Relaxed crystal structures

Cs2Ca(TeO3)2 (R-3m), relaxed in r2SCAN:
{"group": "R-3m", "cell": {"a": 6.154, "c": 21.012}, "sites": [["Cs", "6c", 0, 0, 0.1906], ["Ca", "3a", 0, 0, 0], ["Te", "6c", 0, 0, 0.3668], ["O", "18h", 0.1581, 0.8419, 0.5951]]}

Cs2CaO2 (Ibam), relaxed in r2SCAN:
{"group": "Ibam", "cell": {"a": 6.631, "b": 11.602, "c": 6.41}, "sites": [["Cs", "8j", 0.1219, 0.343, 0], ["Ca", "4a", 0, 0, 0.25], ["O", "8j", 0.177, 0.0951, 0]]}
